Relaxed point defects in Ga2MoO6 (P42/mnm)

Each is one defect in a periodic cell, named by the atoms that it adds and removes. Nearby atoms may have rearranged, and its site needn't be the most stable one. Unless it was free, the lattice is the bulk crystal's, which may come from another functional.

One interstitial Be atom (BeGa16Mo8O48, net moment 2 μB), relaxed in r2SCAN with the lattice free:
73
Lattice="9.2027 -0.1084 -0.0002 -4.5474 -4.56 8.8998 0.2162 -18.4565 17.7996" pbc="T T T"
O 5.511 -0.975 1.389
O 0.933 -0.935 1.457
O 8.303 -3.844 4.453
O 3.682 -3.682 4.45
Mo 6.979 -2.485 4.488
O 1.398 -3.247 5.815
O 3.275 -6.038 5.933
Ga 0.069 -4.745 5.896
O 6.041 -3.29 5.892
O 7.799 -6.117 5.964
Ga 4.476 -4.514 5.953
O 5.485 -5.485 7.424
Ga 7.121 -7.143 7.452
Ga 2.251 -6.816 7.452
O 0.915 -5.472 7.474
Mo 4.602 -9.187 8.915
O 1.515 -7.894 8.892
O 6.041 -7.87 8.88
O 3.331 -6.089 8.881
O -1.345 -5.956 8.893
Mo -4.434 -4.663 8.917
O 5.625 -10.114 10.297
O -0.794 -8.315 10.289
Ga -2.155 -6.969 10.348
Ga 2.323 -6.883 10.349
O 1.032 -10.099 10.357
O 3.785 -8.356 10.356
O 5.995 -12.393 11.887
O 3.485 -10.794 11.887
O -1.263 -10.619 11.877
Ga 4.76 -9.203 11.864
Ga -0.048 -9.093 11.858
O 1.494 -7.835 11.918
O -3.111 -7.744 11.911
Be 4.74 -11.594 12.615
O 8.501 -13.083 13.323
O 3.947 -12.817 13.304
O 5.533 -10.371 13.304
O 0.979 -10.103 13.323
Mo -1.906 -11.656 13.394
Mo 2.184 -11.422 13.394
O 3.427 -15.271 14.713
O 7.987 -15.337 14.791
Ga 4.757 -13.773 14.795
O 1.55 -12.481 14.832
Ga 0.349 -14.004 14.852
O 6.228 -12.51 14.864
O -0.661 -13.033 16.323
Ga 7.127 -16.292 16.384
Ga 2.459 -16.125 16.385
O 1.116 -14.797 16.393
O 5.703 -14.841 16.355
O 3.911 -13.046 16.374
Mo 4.684 -18.398 17.804
O 1.604 -17.113 17.839
O 6.13 -17.108 17.822
O 3.458 -15.306 17.821
O -1.219 -15.194 17.838
Mo -4.299 -13.909 17.803
O -0.692 -17.632 19.197
O 3.901 -17.648 19.258
Ga -2.014 -16.257 19.282
Ga 2.4 -16.049 19.282
O -1.159 -19.894 20.811
O 3.439 -19.912 20.819
Ga 4.982 -18.653 20.758
Ga 0.174 -18.545 20.765
O -3.006 -17.02 20.777
Mo 2.504 -20.702 22.287
O 5.799 -19.505 22.25
O 1.177 -19.344 22.253
O 3.926 -22.178 25.293
O -0.662 -22.134 25.255
